Relaxed point defects in In6MoO12 (R-3)

Each is one defect in a periodic cell, named by the atoms that it adds and removes. Nearby atoms may have rearranged, and its site needn't be the most stable one. Unless it was free, the lattice is the bulk crystal's, which may come from another functional.

One interstitial N atom (In24Mo4NO48, charge -2, atomic moments summing to 0.8 μB), loosely relaxed in r2SCAN:
77
Lattice="-4.754 -8.2342 0 4.754 -8.2342 0 0 -5.4895 11.9346" pbc="T T T"
In 0.837 -13.018 0.198
In -2.187 -10.678 0.188
In 1.347 -9.246 0.221
O -1.193 -12.638 0.52
O 2.049 -11.189 0.532
O -0.843 -9.122 0.534
O 0.902 -15.153 1.023
O -4.094 -9.699 1.023
O 3.148 -8.109 1.044
O -1.094 -6.733 2.018
O 1.599 -5.79 2.024
O -0.509 -3.927 2.056
O 0.731 -12.747 2.348
O -1.903 -10.732 2.344
O 1.161 -9.506 2.364
In -1.407 -12.73 2.82
In -0.811 -8.872 2.83
In 2.237 -11.368 2.852
In 1.316 -14.693 3.132
In -3.877 -10.284 3.142
Mo 0.008 -5.496 3.096
In 2.503 -8.002 3.158
O -0.859 -14.701 3.52
O 3.624 -9.858 3.546
O -2.813 -8.416 3.53
O 2.783 -13.357 3.925
O -3.286 -12.229 3.922
O 0.505 -7.468 3.908
O -0.695 -12.37 4.905
O 1.589 -10.949 4.93
O -0.861 -9.676 4.923
N 0.187 -5.309 4.869
O 1.155 -14.89 5.468
O -3.974 -10.044 5.482
O 2.78 -8.001 5.454
In -0.807 -14.409 5.761
In 3.37 -9.951 5.782
In -2.582 -8.546 5.757
Mo -0.004 -10.974 5.978
In 2.572 -13.439 6.113
In 0.858 -7.42 6.097
In -3.454 -11.967 6.187
O -1.167 -7.18 6.53
O -2.613 -13.849 6.631
O 3.804 -11.827 6.621
O 0.878 -9.611 7.022
O 0.725 -12.42 7.054
O -1.614 -10.915 7.06
O -1.014 -17.696 7.937
O 1.605 -16.72 7.931
O -0.525 -14.976 7.927
O 2.77 -13.594 8.411
O -3.65 -12.097 8.431
O 0.853 -7.262 8.378
In -1.335 -7.292 8.746
In -2.511 -14.017 8.805
In 3.864 -11.656 8.793
Mo 0.015 -16.461 8.948
In 0.869 -13.052 9.14
In 1.366 -9.183 9.117
In -2.221 -10.707 9.15
O -1.122 -12.619 9.529
O 1.961 -11.134 9.514
O -0.841 -9.192 9.506
O 0.61 -17.976 10.028
O -1.635 -16.228 10.009
O 0.962 -15.203 10.061
O -0.901 -6.815 10.846
O -3.156 -13.837 10.877
O 4.031 -12.286 10.87
O 0.855 -12.8 11.396
O -1.985 -10.807 11.39
O 1.142 -9.342 11.391
In -1.352 -12.72 11.798
In 2.178 -11.279 11.782
In -0.824 -8.932 11.785
Mo 4.737 -13.731 11.921

One interstitial N atom (In24Mo4NO48, atomic moments summing to 0.8 μB), loosely relaxed in r2SCAN:
77
Lattice="-4.754 -8.2342 0 4.754 -8.2342 0 0 -5.4895 11.9346" pbc="T T T"
In 0.884 -12.988 0.218
In -2.197 -10.712 0.211
In 1.451 -9.177 0.2
O 1.998 -11.142 0.545
O -0.84 -9.169 0.523
O -1.123 -12.641 0.552
O 0.922 -15.107 1.049
O -4.056 -9.678 0.994
O 3.19 -8.017 1.081
O -0.943 -6.746 1.889
O 1.584 -5.639 1.89
O -0.6 -3.917 1.945
O 0.847 -12.736 2.441
O -1.995 -10.828 2.414
O 1.164 -9.319 2.412
In -0.851 -8.932 2.715
In -1.349 -12.751 2.804
In 2.253 -11.254 2.79
Mo 0.042 -5.497 2.983
In -3.93 -10.343 3.086
In 1.361 -14.64 3.158
In 2.57 -7.954 3.189
O -2.782 -8.377 3.391
O -0.854 -14.647 3.54
O 3.626 -9.838 3.54
O 0.641 -6.958 4.033
O -1.594 -5.276 4.006
O 0.977 -4.235 4.032
O -0.677 -9.526 4.809
O -0.943 -12.289 4.919
O 1.617 -11.055 4.898
O 1.171 -14.78 5.347
O -3.853 -10.069 5.293
O 2.776 -8.051 5.422
In -2.487 -8.5 5.529
In -0.84 -14.402 5.805
In 3.476 -9.97 5.796
Mo 0.033 -10.961 5.938
In 2.591 -13.44 6.146
In -3.342 -11.92 6.144
In 0.868 -7.528 6.159
O -2.793 -13.878 6.486
O 3.949 -11.907 6.496
O -1.162 -7.178 6.526
O 0.738 -12.39 6.983
O -1.6 -10.834 7.001
O 0.789 -9.613 7.003
N 0.953 -16.652 7.389
O -0.646 -14.81 7.948
O -1.265 -17.761 7.961
O 1.911 -16.797 8.28
O 2.786 -13.574 8.375
O -3.597 -12.026 8.41
O 0.926 -7.274 8.382
In -2.502 -13.952 8.724
In 3.878 -11.62 8.726
In -1.138 -7.181 8.832
Mo -0.055 -16.452 9.093
In 0.852 -13.074 9.09
In -2.107 -10.693 9.136
In 1.438 -9.235 9.087
O -1.107 -12.563 9.527
O 1.943 -11.208 9.502
O -0.738 -9.163 9.536
O 0.469 -17.985 10.016
O -1.66 -16.19 10.017
O 0.899 -15.159 10.03
O -3.186 -13.806 10.835
O 4.059 -12.302 10.827
O -1.014 -6.792 10.937
O 0.877 -12.809 11.376
O -2 -10.787 11.365
O 1.192 -9.353 11.373
In -1.302 -12.73 11.724
In 2.224 -11.275 11.713
In -0.809 -8.893 11.75
Mo 0.038 -21.888 11.93

One interstitial N atom (In24Mo4NO48, charge +2, atomic moments summing to 0.8 μB), loosely relaxed in r2SCAN:
77
Lattice="-4.754 -8.2342 0 4.754 -8.2342 0 0 -5.4895 11.9346" pbc="T T T"
Mo 4.648 -8.252 0.07
In -2.282 -10.572 0.206
In 1.293 -9.215 0.207
In 0.873 -13.079 0.305
O 1.974 -11.148 0.508
O -1.153 -12.566 0.575
O -0.846 -9.169 0.571
O 0.863 -15.15 1.082
O 3.079 -8.065 1.09
O -4.199 -9.672 1.153
O 1.513 -5.597 1.899
O -0.727 -4.056 1.914
O -1.097 -6.802 1.986
O 1.109 -9.371 2.439
O 0.88 -12.78 2.47
O -2.039 -10.748 2.467
In -1.302 -12.669 2.724
In 2.235 -11.234 2.743
In -0.875 -8.861 2.854
Mo 0.021 -5.438 3.004
In 1.47 -14.711 3.109
In 2.499 -7.971 3.181
In -3.901 -10.211 3.257
O -0.896 -14.624 3.454
O 3.59 -9.859 3.583
O -2.779 -8.367 3.75
O 0.654 -6.945 4.011
O -1.636 -5.363 4.093
O 0.845 -4.207 4.119
O -0.978 -12.192 4.866
O 1.629 -11.226 4.887
O -0.496 -9.434 4.954
O 2.696 -8.024 5.399
O 0.9 -14.466 5.506
In -1.231 -14.241 5.513
O -3.949 -10.078 5.452
In 3.418 -9.928 5.806
Mo 0.148 -11.031 5.945
In -2.357 -8.86 5.954
In 0.752 -7.616 6.137
In 2.694 -13.44 6.166
In -3.453 -11.927 6.276
N 0.846 -15.479 6.448
O -1.244 -7.172 6.538
O 3.875 -11.839 6.6
O -2.878 -13.886 6.651
O -1.648 -10.76 6.942
O 1.001 -9.671 7.018
O 0.626 -12.317 7.128
O -0.117 -15.187 7.341
O -0.929 -17.738 7.919
O 1.727 -16.99 8.23
O 2.74 -13.579 8.386
O 0.731 -7.285 8.371
O -3.636 -12.026 8.515
In 3.854 -11.708 8.809
In -1.397 -7.305 8.809
In -2.729 -14.017 8.925
Mo 0.048 -16.657 9.103
In -2.044 -10.757 9.073
In 1.383 -9.154 9.124
In 0.881 -13.021 9.213
O -1.153 -12.734 9.462
O 1.985 -11.11 9.527
O -0.75 -9.219 9.548
O -1.656 -15.977 9.721
O 0.879 -15.151 9.923
O 0.301 -17.95 10.252
O 4.048 -12.306 10.903
O -0.971 -6.805 10.898
O -3.155 -13.956 11.019
O -2.047 -10.823 11.305
O 0.841 -12.766 11.404
O 1.19 -9.248 11.378
In 2.203 -11.209 11.742
In -0.858 -8.95 11.73
In -1.385 -12.748 11.776

One interstitial P atom (In24Mo4O48P, charge -1), loosely relaxed in r2SCAN:
77
Lattice="-4.754 -8.2342 0 4.754 -8.2342 0 0 -5.4895 11.9346" pbc="T T T"
Mo 4.715 -8.198 0.041
In 0.774 -13.101 0.103
In 1.191 -9.317 0.067
O 1.932 -11.19 0.487
In -2.426 -10.792 0.505
O -1.186 -12.621 0.597
O -0.976 -9.128 0.688
O 3.026 -7.965 0.961
O 0.886 -15.119 1.138
O -4.124 -9.568 1.194
O -0.948 -6.648 1.852
O 1.605 -5.697 2.034
O -0.681 -3.929 1.988
O 1.129 -9.364 2.339
O 0.839 -12.758 2.423
O -2.043 -10.835 2.593
In 2.165 -11.213 2.734
In -1.346 -12.789 2.781
In -0.813 -8.841 2.836
Mo -0.073 -5.432 2.944
In 2.454 -7.895 3.094
In 1.325 -14.657 3.174
In -3.944 -10.241 3.262
O -0.864 -14.699 3.523
O 3.555 -9.809 3.522
O -2.735 -8.347 3.508
O 0.546 -7.101 3.974
O -1.599 -5.368 4.061
O 0.902 -4.215 4.085
O 1.567 -11.17 4.838
O -0.919 -12.322 4.864
O -0.684 -9.549 4.902
O 1.119 -14.801 5.398
O -3.919 -9.98 5.413
O 2.733 -8.037 5.405
In -0.876 -14.45 5.718
In 3.283 -9.99 5.735
In -2.508 -8.486 5.672
Mo -0.026 -11.048 5.924
In -3.467 -11.923 6.132
In 0.794 -7.543 6.093
In 2.551 -13.409 6.152
O 3.874 -11.841 6.444
O -1.205 -7.084 6.436
O -2.718 -13.864 6.482
O 1.007 -9.693 6.928
O 0.669 -12.451 6.999
O -1.561 -10.875 7.002
O -0.858 -17.77 7.843
O 1.8 -16.854 7.822
O -0.37 -15.085 7.837
O 0.67 -7.228 8.244
O 2.883 -13.435 8.315
O -3.648 -12.068 8.296
Mo 0.241 -16.557 8.727
In -2.652 -13.911 8.662
In 3.906 -11.6 8.821
In -1.352 -7.188 8.792
In 1.213 -9.305 9.023
In 0.925 -13.088 9.113
In -2.171 -10.746 9.128
O -1.101 -12.609 9.416
O 1.931 -11.184 9.483
O -0.844 -9.196 9.505
O 1.524 -15.177 9.793
O 0.745 -18.117 9.884
P -2.094 -15.828 10.073
O -0.528 -16.074 10.424
O -3.343 -13.467 10.844
O 3.982 -12.144 10.929
O -0.714 -6.855 10.946
O 0.765 -12.884 11.328
O -2.013 -10.846 11.4
O 1.011 -9.584 11.644
In -1.397 -12.781 11.697
In -0.928 -8.993 11.707
In 2.156 -11.372 11.802

One interstitial P atom (In24Mo4O48P, charge +1), loosely relaxed in r2SCAN:
77
Lattice="-4.754 -8.2342 0 4.754 -8.2342 0 0 -5.4895 11.9346" pbc="T T T"
Mo -4.718 -8.211 0.04
In -2.178 -10.68 0.205
In 1.411 -9.192 0.156
In 0.876 -12.983 0.258
O -0.775 -9.174 0.446
O -1.135 -12.643 0.599
O 1.949 -11.132 0.606
O -4.068 -9.722 1.048
O 0.876 -15.153 1.089
O 3.194 -8.062 1.057
O -1.061 -6.787 1.806
O 1.709 -5.904 1.9
O -0.765 -3.932 1.993
O -1.842 -10.689 2.38
O 1.165 -9.255 2.434
O 0.866 -12.779 2.51
Mo 0.101 -5.412 2.646
In -0.853 -8.806 2.698
In 2.114 -11.151 2.841
In -1.365 -12.668 2.853
In 2.611 -7.919 3.147
In 1.298 -14.719 3.189
In -3.822 -10.257 3.167
O 3.647 -9.838 3.53
O -0.854 -14.602 3.599
O -2.764 -8.388 3.605
O 1.294 -4.083 3.752
O 0.385 -7.149 3.97
O -1.603 -5.566 4.123
O -0.599 -9.569 4.865
P -0.307 -6.058 4.947
O -0.959 -12.253 4.995
O 1.644 -11.261 5.001
O -3.877 -10.129 5.425
O 2.799 -8.037 5.386
O 1.161 -14.789 5.485
In 3.407 -10.003 5.722
In -0.816 -14.365 5.844
In -2.638 -8.509 5.823
In -3.56 -12.137 5.992
Mo -0.16 -10.891 5.997
O -0.944 -7.11 6.073
In 2.204 -13.112 6.211
O 3.836 -11.881 6.529
In 1.11 -7.709 6.507
O -2.685 -13.927 6.622
O 0.429 -12.48 7.126
O -1.549 -10.601 7.106
O 1.082 -9.731 7.099
O -0.756 -17.741 7.808
O 1.707 -16.556 7.891
O -0.709 -15.034 7.958
O 2.758 -13.561 8.304
O -3.592 -12.047 8.3
O 0.751 -7.266 8.526
In 3.928 -11.68 8.724
In -2.572 -13.944 8.808
Mo -0.051 -16.486 8.965
In -1.504 -7.228 8.951
In 0.859 -13.031 9.167
In -2.272 -10.662 9.196
In 1.25 -9.238 9.269
O -1.152 -12.564 9.525
O 2.056 -11.132 9.49
O -0.877 -9.17 9.563
O 0.647 -17.924 10.035
O -1.612 -16.397 10.01
O 1.012 -15.162 9.954
O 4.145 -12.326 10.813
O -3.136 -13.932 10.894
O 3.724 -15.049 10.975
O 0.911 -12.773 11.342
O -2.016 -10.786 11.414
O 1.134 -9.377 11.473
In -1.308 -12.738 11.691
In 2.307 -11.291 11.695
In -0.884 -8.888 11.78

One interstitial P atom (In24Mo4O48P, charge +3), loosely relaxed in r2SCAN:
77
Lattice="-4.754 -8.2342 0 4.754 -8.2342 0 0 -5.4895 11.9346" pbc="T T T"
Mo 0.019 -16.374 0.014
In -2.214 -10.673 0.18
In 1.408 -9.202 0.237
In 0.889 -12.912 0.258
O -1.168 -12.65 0.461
O 2.048 -11.127 0.573
O -0.796 -9.199 0.562
O 0.874 -15.076 1.041
O -4.062 -9.725 1.001
O 3.203 -8.138 1.084
O 1.535 -5.682 1.841
O -1.007 -6.75 1.926
O -0.496 -3.875 2.03
O 0.831 -12.732 2.441
O -1.996 -10.889 2.428
O 1.176 -9.399 2.464
In -1.381 -12.857 2.652
In -0.826 -8.938 2.742
In 2.337 -11.292 2.761
Mo 0.05 -5.527 3.018
In 1.39 -14.66 3.137
In -3.879 -10.298 3.106
In 2.56 -8.013 3.202
O -0.869 -14.7 3.524
O -2.715 -8.386 3.487
O 3.671 -9.85 3.607
O 0.553 -7.11 3.995
O -1.625 -5.22 3.963
O 1.012 -4.446 4.151
O -0.903 -12.443 4.833
O -0.66 -9.759 4.832
O 1.72 -11.132 4.87
O -3.759 -10.119 5.35
O 1.164 -14.774 5.355
O 2.721 -8.086 5.473
Mo 0.12 -11.226 5.616
In -2.531 -8.397 5.633
In -0.826 -14.535 5.819
In 3.634 -9.907 5.814
In 2.602 -13.393 6.104
In 0.87 -7.357 6.128
In -3.433 -11.998 6.216
O 3.928 -11.854 6.499
O -1.103 -6.951 6.529
O -2.682 -13.879 6.565
O 0.753 -12.37 6.941
O 0.486 -9.622 7.089
O -1.506 -11.056 7.175
P -1.087 -9.55 7.376
O 1.134 -16.664 7.598
O -1.24 -17.731 7.969
O -0.558 -14.786 7.994
O 2.688 -13.477 8.354
O -3.702 -12.185 8.421
O 0.867 -7.34 8.397
In 3.814 -11.611 8.714
In -2.475 -14.084 8.832
O -1.165 -9.256 8.941
In -1.207 -6.992 8.872
Mo 0.106 -16.397 8.999
In 0.787 -13.003 9.065
In 1.661 -9.146 9.088
O 1.893 -11.157 9.472
In -2.446 -10.936 9.474
O -1.158 -12.602 9.602
O 0.561 -18.001 10.002
O -1.556 -16.071 9.989
O 1.211 -15.327 9.985
O 3.996 -12.398 10.802
O -3.134 -13.787 10.92
O -0.855 -6.907 10.887
O 1.138 -9.301 11.22
O 0.886 -12.867 11.325
O -1.904 -10.715 11.479
In 2.148 -11.259 11.65
In -1.276 -12.741 11.8
In -0.724 -8.8 11.929

One interstitial P atom (In24Mo4O48P, charge +5), loosely relaxed in r2SCAN:
77
Lattice="-4.754 -8.2342 0 4.754 -8.2342 0 0 -5.4895 11.9346" pbc="T T T"
Mo 0.002 -16.466 0.144
In 0.842 -13.044 0.185
In -2.211 -10.675 0.186
In 1.379 -9.216 0.184
O -1.125 -12.577 0.599
O 1.947 -11.158 0.598
O -0.819 -9.206 0.595
O 0.944 -15.204 1.126
O -4.137 -9.703 1.108
O 3.169 -8.031 1.11
O -0.992 -6.818 1.85
O 1.648 -5.685 1.856
O -0.658 -3.965 1.863
O 0.884 -12.804 2.507
O -2.02 -10.832 2.507
O 1.139 -9.308 2.51
Mo 0.001 -5.492 2.511
In -1.283 -12.715 2.848
In 2.148 -11.225 2.848
In -0.86 -9 2.844
In 1.329 -14.699 3.218
In -3.885 -10.269 3.216
In 2.557 -7.969 3.214
O -0.9 -14.638 3.564
O 3.62 -9.924 3.559
O -2.717 -8.371 3.561
O 0.54 -6.759 4.058
O -1.369 -5.323 4.064
O 0.831 -4.387 4.065
O -1.122 -12.258 5.099
O 1.668 -11.312 5.097
O -0.542 -9.371 5.096
P -0.001 -5.49 5.114
O 1.095 -14.735 5.388
O -3.801 -10.046 5.392
O 2.709 -8.153 5.391
In -1 -14.471 5.73
In 3.523 -10.101 5.728
In -2.521 -8.368 5.73
O -0.873 -6.637 6.068
O 1.425 -5.675 6.071
O -0.555 -4.161 6.07
In -3.098 -11.791 6.248
Mo -0.001 -10.978 6.162
In 2.252 -13.258 6.252
In 0.849 -7.889 6.252
O 0.463 -12.465 7.184
O -1.52 -10.633 7.184
O 1.052 -9.836 7.189
O -0.709 -17.985 7.754
O 1.671 -16.314 7.754
O -0.96 -15.098 7.753
O 2.789 -13.439 8.34
O -3.522 -12.163 8.338
O 0.736 -7.338 8.343
Mo -0.002 -16.466 8.873
In -2.602 -14.116 8.87
In 4.021 -11.663 8.871
In -1.414 -7.158 8.873
In 0.909 -12.973 9.268
In -2.181 -10.765 9.272
In 1.276 -9.201 9.274
O -1.145 -12.693 9.522
O 2.062 -11.114 9.527
O -0.911 -9.132 9.531
O 0.71 -17.878 9.893
O -1.582 -16.377 9.895
O 0.856 -15.148 9.899
O -0.496 -20.393 10.935
O 3.641 -14.94 10.938
O -3.151 -14.063 10.935
O 0.896 -12.781 11.427
O -2.011 -10.857 11.436
O 1.115 -9.309 11.437
In -1.378 -12.853 11.668
In 2.32 -11.249 11.676
In -0.925 -8.84 11.678

One interstitial P atom (In24Mo4O48P, atomic moments summing to 0.9 μB), loosely relaxed in r2SCAN:
77
Lattice="-4.754 -8.2342 0 4.754 -8.2342 0 0 -5.4895 11.9346" pbc="T T T"
In 0.821 -13.095 0.084
In 1.051 -9.405 0.062
Mo 4.657 -8.245 0.116
O 1.975 -11.192 0.46
O -1.171 -12.674 0.568
In -2.413 -10.892 0.611
O -0.991 -9.165 0.797
O 0.996 -15.174 0.986
O 3.109 -8.106 1.032
O -4.158 -9.649 1.214
O -0.65 -3.992 1.881
O -1.059 -6.667 1.95
O 1.598 -5.691 1.971
O 0.886 -12.819 2.344
O 1.147 -9.407 2.349
In 2.191 -11.255 2.733
O -2.047 -10.919 2.668
In -1.285 -12.857 2.768
In -0.789 -8.849 2.899
Mo -0.032 -5.391 2.948
In 1.443 -14.684 3.111
In 2.465 -7.969 3.145
In -3.94 -10.214 3.309
O -0.805 -14.774 3.449
O -2.749 -8.39 3.526
O 3.555 -9.876 3.555
O 0.564 -7.088 3.918
O -1.572 -5.297 4.067
O 0.842 -4.178 4.086
O -0.874 -12.34 4.824
O 1.557 -11.208 4.82
O -0.656 -9.461 4.973
O 1.156 -14.763 5.343
O 2.707 -8.046 5.369
O -3.982 -9.934 5.475
In -0.852 -14.497 5.661
In -2.54 -8.455 5.7
In 3.208 -9.966 5.817
Mo -0.03 -11.095 5.932
In 0.726 -7.622 6.002
In 2.556 -13.363 6.154
In -3.506 -11.879 6.152
O -2.78 -13.842 6.256
O -1.225 -7.046 6.471
O 3.852 -11.761 6.557
O 1.039 -9.777 6.898
O 0.669 -12.435 7.019
O -1.6 -10.904 6.968
O 1.681 -16.814 7.826
O -0.501 -14.925 7.799
O -1.241 -17.559 8.13
O 0.79 -7.36 8.137
In -2.465 -13.957 8.329
O 2.882 -13.42 8.338
O -3.627 -12.144 8.327
In -1.309 -7.163 8.742
Mo 0.205 -16.467 8.803
In 3.921 -11.546 8.844
In 1.258 -9.291 8.979
In 0.902 -13.121 9.125
In -2.197 -10.762 9.122
O -1.109 -12.615 9.438
O -0.866 -9.173 9.427
O 1.929 -11.182 9.534
O 1.519 -15.17 9.821
O 0.587 -18.144 9.896
O -0.776 -15.6 10.39
P -2.346 -15.291 10.367
O -0.563 -6.816 10.831
O 4.084 -12.277 10.924
O -2.919 -13.916 11.021
O -1.988 -10.823 11.337
O 0.806 -12.905 11.403
O 1.063 -9.534 11.461
In -0.895 -8.962 11.632
In 2.161 -11.351 11.736
In -1.309 -12.704 11.826

One interstitial P atom (In24Mo4O48P, charge +2, atomic moments summing to 0.9 μB), loosely relaxed in r2SCAN:
77
Lattice="-4.754 -8.2342 0 4.754 -8.2342 0 0 -5.4895 11.9346" pbc="T T T"
Mo -4.715 -8.21 0.043
In -2.191 -10.691 0.204
In 1.405 -9.179 0.158
In 0.876 -12.983 0.255
O -0.795 -9.173 0.478
O -1.136 -12.647 0.603
O 1.948 -11.118 0.619
O 0.886 -15.159 1.099
O -4.073 -9.72 1.053
O 3.195 -8.053 1.061
O -1.05 -6.791 1.834
O 1.68 -5.884 1.832
O -0.779 -3.969 1.945
O -1.883 -10.723 2.399
O 0.877 -12.785 2.513
O 1.156 -9.216 2.451
Mo 0.1 -5.412 2.565
In -0.868 -8.837 2.702
In 2.083 -11.135 2.843
In -1.354 -12.678 2.855
In 1.313 -14.715 3.192
In -3.831 -10.273 3.17
In 2.642 -7.931 3.158
O 3.645 -9.867 3.518
O -0.859 -14.59 3.6
O -2.751 -8.386 3.617
O 1.192 -4.162 3.754
O 0.472 -6.984 4.018
O -1.501 -5.535 4.158
O -0.55 -9.576 4.821
O -1.043 -12.226 5.004
O 1.636 -11.273 4.992
P -0.328 -6.095 5.084
O -3.857 -10.167 5.398
O 2.848 -8.048 5.382
O 1.186 -14.76 5.457
In 3.419 -10.018 5.718
In -2.684 -8.51 5.828
In -0.798 -14.339 5.856
In -3.565 -12.166 5.999
Mo -0.184 -10.871 5.999
O -0.922 -7.201 6.092
In 2.18 -13.059 6.207
O 3.838 -11.873 6.536
In 1.183 -7.743 6.538
O -2.681 -13.95 6.62
O 0.382 -12.488 7.103
O -1.539 -10.534 7.113
O 1.096 -9.761 7.099
O -0.745 -17.737 7.806
O 1.691 -16.525 7.878
O -0.715 -15.026 7.97
O 2.746 -13.556 8.283
O -3.581 -12.047 8.285
O 0.758 -7.277 8.531
In 3.934 -11.683 8.717
In -2.573 -13.945 8.81
In -1.509 -7.218 8.936
Mo -0.056 -16.486 8.972
In 0.849 -13.042 9.159
In -2.274 -10.67 9.206
In 1.237 -9.249 9.275
O -1.155 -12.561 9.523
O 2.053 -11.141 9.473
O -0.893 -9.161 9.556
O 0.668 -17.918 10.035
O -1.609 -16.412 10.018
O 1.013 -15.16 9.962
O 4.161 -12.316 10.81
O -3.135 -13.93 10.897
O 3.73 -15.031 10.964
O 0.901 -12.767 11.344
O -2.009 -10.792 11.431
O 1.121 -9.378 11.469
In 2.326 -11.289 11.647
In -1.316 -12.749 11.683
In -0.901 -8.866 11.743

One interstitial P atom (In24Mo4O48P, charge +4, atomic moments summing to 0.7 μB), loosely relaxed in r2SCAN:
77
Lattice="-4.754 -8.2342 0 4.754 -8.2342 0 0 -5.4895 11.9346" pbc="T T T"
Mo 0.035 -16.357 0.029
In -2.195 -10.664 0.181
In 1.413 -9.188 0.238
In 0.883 -12.886 0.264
O -1.17 -12.655 0.466
O 2.048 -11.112 0.568
O -0.789 -9.184 0.573
O 0.879 -15.07 1.045
O -4.053 -9.709 0.994
O 3.195 -8.11 1.067
O 1.536 -5.71 1.846
O -1.02 -6.734 1.918
O -0.511 -3.896 2.029
O 0.834 -12.724 2.448
O -1.984 -10.881 2.425
O 1.169 -9.386 2.474
In -1.389 -12.854 2.646
In 2.333 -11.279 2.742
In -0.831 -8.94 2.755
Mo 0.045 -5.546 3
In 1.403 -14.644 3.131
In -3.887 -10.332 3.084
In 2.564 -8.003 3.183
O -0.861 -14.69 3.528
O -2.736 -8.388 3.456
O 3.671 -9.85 3.591
O 0.532 -7.104 4.011
O -1.62 -5.262 4
O 0.996 -4.425 4.117
O -0.952 -12.395 4.817
O 1.682 -11.126 4.838
O -0.715 -9.68 4.948
O -3.757 -10.143 5.342
O 1.147 -14.781 5.367
O 2.705 -8.097 5.45
Mo 0.103 -11.221 5.603
In -2.591 -8.429 5.591
In -0.857 -14.535 5.78
In 3.622 -9.916 5.79
In 2.594 -13.45 6.111
In 0.864 -7.38 6.129
In -3.495 -12.034 6.188
O 3.875 -11.873 6.479
O -2.691 -13.887 6.561
O -1.157 -7.141 6.594
O 0.657 -12.345 6.943
O -1.567 -10.933 7.201
O 0.558 -9.648 7.156
P -0.959 -9.562 7.515
O 1.261 -16.765 7.628
O -1.196 -17.724 7.936
O -0.528 -14.847 7.945
O 2.675 -13.476 8.3
O -3.714 -12.196 8.382
O 0.879 -7.336 8.401
In 3.819 -11.596 8.7
In -2.45 -14.095 8.834
In -1.183 -6.949 8.919
Mo 0.157 -16.378 8.961
O -1.148 -9.232 9.014
In 0.802 -12.975 9.076
In 1.754 -9.115 9.122
O 1.91 -11.15 9.472
In -2.505 -10.949 9.485
O -1.16 -12.589 9.552
O 0.536 -17.98 10.007
O -1.494 -16.048 10.004
O 1.241 -15.311 9.953
O 4.013 -12.41 10.777
O -3.126 -13.773 10.908
O -0.857 -6.914 10.918
O 1.156 -9.296 11.225
O 0.877 -12.86 11.307
O -1.915 -10.719 11.484
In 2.16 -11.264 11.65
In -1.278 -12.743 11.787
In -0.717 -8.804 11.924

One interstitial B atom (BIn24Mo4O48, charge +3), loosely relaxed in r2SCAN:
77
Lattice="-4.754 -8.2342 0 4.754 -8.2342 0 0 -5.4895 11.9346" pbc="T T T"
Mo -4.696 -8.207 0.041
In 0.898 -12.988 0.219
In -2.217 -10.671 0.194
In 1.416 -9.171 0.162
O -1.106 -12.605 0.57
O 1.991 -11.111 0.627
O -0.833 -9.154 0.554
O 0.982 -15.178 1.094
O -4.09 -9.707 1.09
O 3.199 -8.022 1.066
O 1.688 -5.699 1.873
O -0.697 -4.012 1.909
O -0.849 -6.764 1.951
O -1.964 -10.8 2.449
O 0.92 -12.804 2.475
O 1.158 -9.238 2.473
Mo 0.144 -5.363 2.693
In -1.241 -12.696 2.792
In 2.106 -11.16 2.842
In -0.857 -8.915 2.752
In 1.302 -14.719 3.204
In -3.846 -10.244 3.202
In 2.679 -7.99 3.161
O 3.645 -9.915 3.53
O -0.873 -14.604 3.555
O -2.712 -8.373 3.609
O 0.928 -4.256 3.984
O 0.445 -6.904 4.189
O -1.481 -5.574 4.176
B -0.716 -6.516 4.809
O -0.992 -12.226 4.942
O -0.564 -9.527 4.891
O 1.653 -11.314 4.982
O 1.12 -14.759 5.428
O -3.867 -10.104 5.388
O 2.826 -8.066 5.36
In -0.871 -14.383 5.818
In 3.364 -10.047 5.759
In -2.672 -8.476 5.839
Mo -0.155 -10.92 6.008
O -1.01 -7.01 6.059
In 2.267 -13.15 6.174
In -3.47 -12.005 6.152
In 1.042 -7.665 6.358
O -2.778 -13.909 6.534
O 3.913 -11.929 6.518
O 1.079 -9.702 7.029
O 0.482 -12.408 7.108
O -1.588 -10.667 7.089
O -0.756 -17.748 7.822
O 1.699 -16.501 7.868
O -0.711 -15 7.928
O 2.742 -13.551 8.299
O -3.583 -12.067 8.372
O 0.739 -7.274 8.438
In 3.917 -11.724 8.724
In -2.567 -13.994 8.781
In -1.498 -7.214 8.931
Mo -0.052 -16.483 8.963
In 0.845 -13.044 9.164
In -2.235 -10.697 9.22
In 1.257 -9.225 9.191
O -1.16 -12.604 9.544
O 2.049 -11.124 9.467
O -0.881 -9.167 9.536
O 0.711 -17.871 10.02
O -1.599 -16.35 9.998
O 1.009 -15.139 9.969
O -3.149 -13.961 10.891
O 4.172 -12.27 10.852
O -0.996 -6.778 10.957
O 0.898 -12.747 11.381
O -1.973 -10.802 11.449
O 1.141 -9.342 11.419
In 2.326 -11.255 11.631
In -1.306 -12.746 11.72
In -0.878 -8.857 11.708
